Relaxed structures from a DFT study of the CsCl-type RuAl(110) / 4 atomic planes of hcp Ru(0001) / CsCl-type RuAl(110) junction

They can include metastable forms and reference structures, such as a clean host or a free molecule. Learned potentials proposed many of the starting structures, and made any amorphous part.

The stack (50 Al and 90 Ru atoms), relaxed in r2SCAN under constraints:
140
Lattice="5.2473 0 0 1.5989 12.022 0 0 0 41" pbc="T T F"
Ru 1.734 1.202 6.5
Al 4.358 1.202 6.5
Al 2.579 3.607 6.5
Ru 5.202 3.607 6.5
Al 0.799 6.011 6.5
Ru 3.423 6.011 6.5
Ru 1.644 8.415 6.5
Al 4.268 8.415 6.5
Al 2.488 10.82 6.5
Ru 5.112 10.82 6.5
Ru 0 0 8.607
Al 2.624 0 8.607
Al 0.845 2.404 8.607
Ru 3.468 2.404 8.607
Ru 1.689 4.809 8.607
Al 4.313 4.809 8.607
Al 2.534 7.213 8.607
Ru 5.157 7.213 8.607
Ru 3.378 9.618 8.607
Al 6.002 9.618 8.607
Ru 1.734 1.205 10.691
Al 4.359 1.205 10.702
Al 2.581 3.605 10.716
Ru 5.203 3.614 10.704
Al 0.801 6.01 10.718
Ru 3.426 6.006 10.708
Ru 1.642 8.408 10.696
Al 4.264 8.414 10.705
Al 2.482 10.82 10.7
Ru 5.106 10.821 10.685
Ru 5.242 0.005 12.813
Al 0.865 2.397 12.779
Ru 3.48 2.397 12.835
Ru 1.696 4.804 12.846
Al 4.323 4.806 12.83
Al 2.528 7.211 12.801
Ru 5.157 7.221 12.836
Ru 3.363 9.619 12.813
Al 5.976 9.637 12.761
Al 4.222 12.018 12.764
Al 4.393 1.181 14.89
Al 2.668 3.584 14.915
Al 6.029 6.022 14.905
Al 4.207 8.445 14.888
Ru 1.565 8.484 14.926
Al 2.462 10.835 14.856
Ru 1.778 1.165 14.965
Ru 5.309 3.536 14.979
Ru 3.394 6.04 14.983
Ru 5.075 10.837 14.972
Ru 0.136 0.024 17.089
Ru 2.785 0.082 17.136
Ru 1.469 2.472 17.147
Ru 1.744 7.236 17.138
Ru 3.075 9.613 17.081
Ru 5.75 9.606 17.116
Ru 4.098 2.483 17.187
Ru 5.463 4.827 17.222
Ru 4.31 7.191 17.226
Ru 2.875 4.869 17.253
Ru 4.089 0.856 19.235
Ru 3.006 8.1 19.244
Ru 1.738 10.481 19.203
Ru 1.459 0.866 19.295
Ru 2.796 3.236 19.302
Ru 5.429 3.252 19.326
Ru 1.562 5.654 19.297
Ru 4.195 5.669 19.335
Ru 5.63 8.104 19.268
Ru 4.359 10.505 19.267
Ru 1.666 7.271 21.334
Ru 2.79 0.044 21.382
Ru 0.16 0.055 21.444
Ru 1.489 2.428 21.409
Ru 2.85 4.835 21.418
Ru 5.474 4.833 21.402
Ru 4.301 7.288 21.375
Ru 3.054 9.697 21.377
Ru 5.671 9.679 21.352
Ru 4.111 2.452 21.47
Ru 1.549 5.735 23.434
Ru 2.992 8.066 23.421
Ru 1.456 0.839 23.538
Ru 4.12 5.692 23.516
Ru 5.649 8.098 23.47
Ru 1.755 10.458 23.499
Ru 4.379 10.458 23.53
Ru 4.108 0.893 23.589
Ru 2.774 3.329 23.583
Ru 5.344 3.332 23.558
Ru 0.726 2.095 25.704
Ru 4.228 4.453 25.746
Ru 2.36 6.922 25.678
Ru 5.729 9.403 25.7
Ru 4.02 11.768 25.707
Al 3.336 2.1 25.815
Al 1.586 4.495 25.782
Al 4.98 6.923 25.767
Al 3.121 9.359 25.759
Al 6.65 11.755 25.788
Ru 5.87 5.719 27.834
Al 1.46 8.132 27.848
Ru 4.088 8.136 27.826
Ru 2.308 10.54 27.84
Al 1.57 0.918 27.91
Ru 4.196 0.912 27.861
Ru 2.426 3.319 27.858
Al 5.061 3.301 27.909
Al 3.25 5.732 27.862
Al 4.922 10.543 27.898
Ru 0.682 2.12 29.987
Al 3.306 2.12 29.973
Al 1.521 4.525 29.965
Ru 4.143 4.533 29.974
Ru 2.361 6.932 29.964
Al 4.985 6.93 29.954
Al 3.205 9.334 29.959
Ru 5.831 9.325 29.97
Ru 4.053 11.735 29.983
Al 6.676 11.735 29.971
Al 1.564 0.918 32.066
Ru 4.188 0.918 32.066
Ru 2.409 3.322 32.066
Al 5.032 3.322 32.066
Al 3.253 5.727 32.066
Ru 5.877 5.727 32.066
Al 1.474 8.131 32.066
Ru 4.098 8.131 32.066
Ru 2.319 10.535 32.066
Al 4.942 10.535 32.066
Ru 0.675 2.12 34.172
Al 3.298 2.12 34.172
Al 1.519 4.524 34.172
Ru 4.143 4.524 34.172
Ru 2.364 6.929 34.172
Al 4.987 6.929 34.172
Al 3.208 9.333 34.172
Ru 5.832 9.333 34.172
Ru 4.053 11.738 34.172
Al 6.676 11.738 34.172

The stack (50 Al and 90 Ru atoms), relaxed in r2SCAN under constraints:
140
Lattice="5.2473 0 0 1.5989 12.022 0 0 0 41" pbc="T T F"
Ru 1.734 1.202 6.5
Al 4.358 1.202 6.5
Al 2.579 3.607 6.5
Ru 5.202 3.607 6.5
Al 0.799 6.011 6.5
Ru 3.423 6.011 6.5
Ru 1.644 8.415 6.5
Al 4.268 8.415 6.5
Al 2.488 10.82 6.5
Ru 5.112 10.82 6.5
Ru 0 0 8.607
Al 2.624 0 8.607
Al 0.845 2.404 8.607
Ru 3.468 2.404 8.607
Ru 1.689 4.809 8.607
Al 4.313 4.809 8.607
Al 2.534 7.213 8.607
Ru 5.157 7.213 8.607
Ru 3.378 9.618 8.607
Al 6.002 9.618 8.607
Ru 1.74 1.204 10.686
Al 4.364 1.203 10.7
Al 2.578 3.608 10.711
Ru 5.2 3.617 10.702
Ru 3.42 6.01 10.709
Al 6.043 6.013 10.72
Ru 1.642 8.407 10.7
Al 4.264 8.415 10.711
Al 2.488 10.817 10.701
Ru 5.113 10.818 10.687
Al 0.869 2.388 12.766
Ru 3.483 2.402 12.819
Ru 1.678 4.803 12.844
Al 4.302 4.817 12.826
Al 2.517 7.212 12.816
Ru 5.144 7.22 12.847
Ru 3.37 9.619 12.828
Al 5.986 9.626 12.769
Ru 1.606 12.019 12.808
Al 4.231 12.019 12.759
Ru 1.785 1.169 14.949
Al 4.396 1.185 14.864
Ru 5.292 3.539 14.936
Al 2.652 3.579 14.903
Al 6.01 6.011 14.911
Al 4.192 8.44 14.914
Al 2.473 10.833 14.873
Ru 3.378 6.032 15.009
Ru 1.555 8.479 14.966
Ru 5.095 10.843 14.961
Ru 1.254 2.405 17.12
Ru 3.939 2.437 17.129
Ru 5.507 9.509 17.124
Ru 4.173 11.962 17.117
Ru 6.832 12.004 17.058
Ru 5.296 4.763 17.194
Ru 1.547 7.167 17.187
Ru 2.89 9.544 17.15
Ru 2.724 4.813 17.269
Ru 4.145 7.126 17.263
Ru 2.644 1.505 19.244
Ru 5.264 1.536 19.217
Ru 5.516 11.122 19.248
Ru 2.889 11.156 19.198
Ru 1.4 3.935 19.297
Ru 4.03 3.945 19.307
Ru 5.446 6.36 19.331
Ru 1.548 8.747 19.307
Ru 4.181 8.759 19.276
Ru 2.806 6.362 19.36
Ru 1.365 2.335 21.333
Ru 4.199 11.946 21.327
Ru 3.988 2.344 21.358
Ru 2.763 4.771 21.415
Ru 5.384 4.751 21.43
Ru 1.502 7.19 21.438
Ru 2.84 9.554 21.439
Ru 5.468 9.571 21.393
Ru 6.806 11.948 21.352
Ru 4.131 7.151 21.483
Ru 2.652 1.485 23.406
Ru 5.315 1.546 23.426
Ru 2.859 11.196 23.446
Ru 1.455 3.837 23.477
Ru 5.47 11.163 23.524
Ru 4.147 3.896 23.553
Ru 2.873 6.3 23.559
Ru 5.451 6.292 23.615
Ru 4.125 8.734 23.576
Ru 1.52 8.803 23.557
Ru 2.28 0.225 25.675
Ru 5.574 2.745 25.716
Ru 3.813 5.143 25.745
Ru 2.09 7.49 25.709
Ru 5.624 9.849 25.72
Al 4.887 0.271 25.758
Al 2.964 2.709 25.766
Al 1.205 5.112 25.793
Al 4.719 7.493 25.819
Al 2.99 9.874 25.772
Al 1.306 1.477 27.84
Ru 3.927 1.485 27.829
Ru 2.129 3.894 27.847
Ru 2.063 11.093 27.834
Al 4.744 3.895 27.896
Al 2.969 6.306 27.919
Ru 5.6 6.292 27.867
Al 1.214 8.687 27.912
Ru 3.83 8.7 27.858
Al 4.692 11.1 27.882
Ru 2.186 0.287 29.969
Al 4.811 0.28 29.957
Ru 0.409 2.677 29.971
Al 3.03 2.684 29.96
Al 1.245 5.089 29.975
Ru 3.87 5.085 29.986
Ru 2.091 7.496 29.993
Al 4.716 7.496 29.976
Al 2.942 9.901 29.971
Ru 5.564 9.905 29.982
Al 1.295 1.484 32.07
Ru 3.919 1.484 32.07
Ru 2.14 3.888 32.07
Al 4.763 3.888 32.07
Al 2.984 6.292 32.07
Ru 5.608 6.292 32.07
Al 1.205 8.697 32.07
Ru 3.829 8.697 32.07
Ru 2.049 11.101 32.07
Al 4.673 11.101 32.07
Ru 2.185 0.281 34.177
Al 4.808 0.281 34.177
Ru 0.406 2.686 34.177
Al 3.029 2.686 34.177
Al 1.25 5.09 34.177
Ru 3.874 5.09 34.177
Ru 2.095 7.495 34.177
Al 4.718 7.495 34.177
Al 2.939 9.899 34.177
Ru 5.563 9.899 34.177

The stack (50 Al and 90 Ru atoms), relaxed in r2SCAN under constraints:
140
Lattice="5.2473 0 0 1.5989 12.022 0 0 0 41" pbc="T T F"
Ru 1.734 1.202 6.5
Al 4.358 1.202 6.5
Al 2.579 3.607 6.5
Ru 5.202 3.607 6.5
Al 0.799 6.011 6.5
Ru 3.423 6.011 6.5
Ru 1.644 8.415 6.5
Al 4.268 8.415 6.5
Al 2.488 10.82 6.5
Ru 5.112 10.82 6.5
Ru 0 0 8.607
Al 2.624 0 8.607
Al 0.845 2.404 8.607
Ru 3.468 2.404 8.607
Ru 1.689 4.809 8.607
Al 4.313 4.809 8.607
Al 2.534 7.213 8.607
Ru 5.157 7.213 8.607
Ru 3.378 9.618 8.607
Al 6.002 9.618 8.607
Ru 1.736 1.21 10.7
Al 4.361 1.202 10.708
Al 2.576 3.608 10.717
Ru 5.2 3.608 10.708
Ru 3.421 6.004 10.702
Al 6.043 6.012 10.712
Ru 1.643 8.415 10.69
Al 4.265 8.414 10.701
Al 2.496 10.821 10.7
Ru 5.119 10.82 10.687
Al 0.845 2.406 12.816
Ru 3.465 2.396 12.837
Ru 1.677 4.813 12.842
Al 4.298 4.808 12.821
Al 2.511 7.223 12.776
Ru 5.144 7.218 12.827
Ru 3.381 9.615 12.811
Al 6.002 9.62 12.767
Ru 1.618 12.018 12.817
Al 4.252 12.002 12.768
Ru 1.825 1.13 14.937
Al 4.431 1.165 14.894
Al 2.563 3.596 14.896
Al 5.967 6.039 14.905
Al 4.236 8.439 14.88
Al 2.521 10.802 14.87
Ru 5.189 3.599 14.995
Ru 3.329 6.076 14.961
Ru 1.606 8.449 14.963
Ru 5.156 10.796 14.97
Ru 0.392 0.021 17.12
Ru 2.959 0.005 17.144
Ru 1.979 7.123 17.13
Ru 3.323 9.614 17.084
Ru 5.909 9.552 17.145
Ru 1.716 2.373 17.165
Ru 4.393 2.395 17.239
Ru 5.831 4.747 17.238
Ru 3.239 4.762 17.175
Ru 4.61 7.16 17.151
Ru 4.621 8.775 19.249
Ru 0.452 1.531 19.287
Ru 3.076 1.519 19.295
Ru 1.874 3.947 19.288
Ru 4.48 3.932 19.311
Ru 3.267 6.345 19.271
Ru 5.898 6.373 19.277
Ru 2.002 8.747 19.26
Ru 5.951 11.138 19.281
Ru 3.324 11.173 19.254
Ru 1.778 2.339 21.401
Ru 4.405 2.363 21.407
Ru 3.182 4.773 21.366
Ru 5.79 4.755 21.383
Ru 1.973 7.182 21.37
Ru 4.594 7.189 21.374
Ru 3.331 9.594 21.384
Ru 5.957 9.566 21.409
Ru 2.034 11.99 21.404
Ru 4.664 11.958 21.422
Ru 1.828 3.968 23.447
Ru 3.265 6.326 23.425
Ru 3.061 1.532 23.547
Ru 0.456 1.596 23.539
Ru 4.429 3.96 23.517
Ru 5.932 6.354 23.472
Ru 2.037 8.683 23.515
Ru 4.721 8.712 23.529
Ru 3.394 11.152 23.52
Ru 5.973 11.113 23.586
Ru 0.948 0.279 25.698
Ru 4.474 2.642 25.716
Ru 2.665 5.084 25.67
Ru 5.99 7.584 25.727
Ru 4.243 9.958 25.711
Al 3.569 0.284 25.799
Al 1.838 2.671 25.769
Al 5.281 5.106 25.767
Al 3.385 7.549 25.774
Al 1.634 9.942 25.791
Ru 2.669 1.5 27.848
Ru 0.893 3.899 27.828
Al 1.731 6.306 27.843
Ru 4.354 6.315 27.829
Ru 2.548 8.721 27.848
Al 5.302 1.489 27.898
Al 3.521 3.906 27.86
Al 5.161 8.731 27.895
Al 3.405 11.124 27.904
Ru 6.031 11.12 27.859
Ru 0.923 0.299 29.982
Al 3.548 0.3 29.969
Al 1.773 2.703 29.961
Ru 4.395 2.709 29.971
Ru 2.615 5.11 29.962
Al 5.24 5.106 29.952
Al 3.455 7.512 29.957
Ru 6.081 7.504 29.967
Al 1.671 9.916 29.97
Ru 4.295 9.915 29.981
Ru 2.659 1.501 32.063
Al 5.282 1.501 32.063
Ru 0.88 3.905 32.063
Al 3.503 3.905 32.063
Al 1.724 6.31 32.063
Ru 4.348 6.31 32.063
Ru 2.569 8.714 32.063
Al 5.192 8.714 32.063
Al 3.413 11.119 32.063
Ru 6.037 11.119 32.063
Ru 0.925 0.299 34.17
Al 3.548 0.299 34.17
Al 1.769 2.703 34.17
Ru 4.393 2.703 34.17
Ru 2.614 5.108 34.17
Al 5.237 5.108 34.17
Al 3.458 7.512 34.17
Ru 6.082 7.512 34.17
Al 1.679 9.916 34.17
Ru 4.303 9.916 34.17

One of the parted halves (25 Al and 65 Ru atoms), relaxed in r2SCAN with the first 20 atoms held:
90
Lattice="5.2473 0 0 1.5989 12.022 0 0 0 41" pbc="T T F"
Ru 1.734 1.202 6.5
Al 4.358 1.202 6.5
Al 2.579 3.607 6.5
Ru 5.202 3.607 6.5
Al 0.799 6.011 6.5
Ru 3.423 6.011 6.5
Ru 1.644 8.415 6.5
Al 4.268 8.415 6.5
Al 2.488 10.82 6.5
Ru 5.112 10.82 6.5
Ru 0 0 8.607
Al 2.624 0 8.607
Al 0.845 2.404 8.607
Ru 3.468 2.404 8.607
Ru 1.689 4.809 8.607
Al 4.313 4.809 8.607
Al 2.534 7.213 8.607
Ru 5.157 7.213 8.607
Ru 3.378 9.618 8.607
Al 6.002 9.618 8.607
Ru 1.742 1.202 10.684
Al 4.365 1.204 10.7
Al 2.585 3.608 10.705
Ru 5.207 3.615 10.696
Al 0.8 6.013 10.718
Ru 3.423 6.016 10.708
Ru 1.645 8.408 10.703
Al 4.267 8.417 10.715
Al 2.487 10.818 10.702
Ru 5.112 10.818 10.689
Al 2.623 0.007 12.761
Al 0.873 2.386 12.759
Ru 3.487 2.405 12.814
Ru 1.696 4.801 12.836
Al 4.323 4.812 12.804
Al 2.529 7.213 12.828
Ru 5.156 7.219 12.846
Ru 3.368 9.624 12.831
Al 5.983 9.628 12.774
Ru 1.603 12.019 12.81
Al 4.385 1.19 14.86
Ru 5.293 3.54 14.927
Al 2.651 3.576 14.897
Al 0.827 6 14.903
Al 4.182 8.442 14.915
Al 2.452 10.844 14.885
Ru 1.77 1.187 14.965
Ru 3.459 5.987 14.99
Ru 1.542 8.486 14.965
Ru 5.066 10.858 14.956
Ru 1.145 2.428 17.123
Ru 3.818 2.421 17.095
Ru 5.151 4.796 17.141
Ru 5.412 9.544 17.132
Ru 4.099 11.96 17.13
Ru 6.75 12.012 17.07
Ru 2.583 4.826 17.238
Ru 1.42 7.187 17.207
Ru 2.789 9.553 17.161
Ru 4.01 7.156 17.253
Ru 5.157 1.558 19.212
Ru 2.798 11.179 19.22
Ru 2.541 1.534 19.263
Ru 1.273 3.945 19.294
Ru 3.899 3.945 19.263
Ru 2.68 6.356 19.333
Ru 5.316 6.374 19.311
Ru 1.448 8.764 19.298
Ru 4.08 8.789 19.286
Ru 5.43 11.157 19.261
Ru 1.241 2.36 21.378
Ru 3.872 2.37 21.396
Ru 2.615 4.767 21.424
Ru 5.237 4.776 21.403
Ru 1.379 7.189 21.435
Ru 4.008 7.195 21.436
Ru 2.755 9.601 21.426
Ru 5.379 9.589 21.409
Ru 4.109 11.981 21.378
Ru 6.736 11.998 21.399
Ru 2.555 1.528 23.444
Ru 5.171 1.534 23.444
Ru 1.298 3.926 23.459
Ru 3.918 3.933 23.461
Ru 2.676 6.341 23.475
Ru 5.305 6.333 23.48
Ru 4.052 8.745 23.479
Ru 1.433 8.764 23.48
Ru 2.784 11.158 23.453
Ru 5.422 11.16 23.456

One of the parted halves (25 Al and 25 Ru atoms), relaxed in r2SCAN with the first 20 atoms held:
50
Lattice="5.2473 0 0 1.5989 12.022 0 0 0 41" pbc="T T F"
Al 1.295 1.484 32.07
Ru 3.919 1.484 32.07
Ru 2.14 3.888 32.07
Al 4.763 3.888 32.07
Al 2.984 6.292 32.07
Ru 5.608 6.292 32.07
Al 1.205 8.697 32.07
Ru 3.829 8.697 32.07
Ru 2.049 11.101 32.07
Al 4.673 11.101 32.07
Ru 2.185 0.281 34.177
Al 4.808 0.281 34.177
Ru 0.406 2.686 34.177
Al 3.029 2.686 34.177
Al 1.25 5.09 34.177
Ru 3.874 5.09 34.177
Ru 2.095 7.495 34.177
Al 4.718 7.495 34.177
Al 2.939 9.899 34.177
Ru 5.563 9.899 34.177
Ru 2.186 0.282 25.783
Al 4.809 0.282 25.812
Ru 0.409 2.685 25.784
Al 3.033 2.686 25.812
Al 1.248 5.091 25.811
Ru 3.872 5.092 25.782
Ru 2.096 7.495 25.784
Al 4.72 7.496 25.812
Al 2.941 9.899 25.811
Ru 5.565 9.899 25.781
Al 1.297 1.484 27.869
Ru 3.92 1.483 27.894
Ru 2.14 3.888 27.893
Al 4.764 3.889 27.868
Al 2.985 6.292 27.87
Ru 5.609 6.294 27.893
Al 1.205 8.698 27.869
Ru 3.829 8.697 27.893
Ru 2.051 11.101 27.893
Al 4.675 11.101 27.869
Ru 2.186 0.281 29.973
Al 4.81 0.281 29.982
Ru 0.406 2.686 29.973
Al 3.03 2.686 29.982
Al 1.251 5.09 29.982
Ru 3.874 5.09 29.973
Ru 2.095 7.495 29.973
Al 4.718 7.495 29.982
Al 2.94 9.899 29.982
Ru 5.563 9.899 29.973

One of the parted halves (25 Al and 25 Ru atoms, net moment 4.8 μB), relaxed in r2SCAN with the first 20 atoms held:
50
Lattice="5.2473 0 0 1.5989 12.022 0 0 0 41" pbc="T T F"
Al 1.295 1.484 32.07
Ru 3.919 1.484 32.07
Ru 2.14 3.888 32.07
Al 4.763 3.888 32.07
Al 2.984 6.292 32.07
Ru 5.608 6.292 32.07
Al 1.205 8.697 32.07
Ru 3.829 8.697 32.07
Ru 2.049 11.101 32.07
Al 4.673 11.101 32.07
Ru 2.185 0.281 34.177
Al 4.808 0.281 34.177
Ru 0.406 2.686 34.177
Al 3.029 2.686 34.177
Al 1.25 5.09 34.177
Ru 3.874 5.09 34.177
Ru 2.095 7.495 34.177
Al 4.718 7.495 34.177
Al 2.939 9.899 34.177
Ru 5.563 9.899 34.177
Ru 2.186 0.283 25.779
Al 4.81 0.283 25.808
Ru 0.408 2.686 25.778
Al 3.031 2.688 25.807
Al 1.248 5.091 25.806
Ru 3.872 5.093 25.777
Ru 2.096 7.496 25.779
Al 4.72 7.495 25.806
Al 2.942 9.9 25.806
Ru 5.566 9.899 25.779
Al 1.295 1.485 27.872
Ru 3.919 1.485 27.887
Ru 2.14 3.889 27.887
Al 4.764 3.89 27.871
Al 2.986 6.293 27.874
Ru 5.61 6.294 27.887
Al 1.207 8.698 27.874
Ru 3.831 8.697 27.886
Ru 2.051 11.102 27.886
Al 4.675 11.102 27.873
Ru 2.185 0.282 29.974
Al 4.809 0.282 29.979
Ru 0.406 2.687 29.974
Al 3.03 2.687 29.979
Al 1.251 5.091 29.979
Ru 3.875 5.091 29.974
Ru 2.096 7.495 29.974
Al 4.719 7.495 29.979
Al 2.941 9.9 29.978
Ru 5.564 9.9 29.973
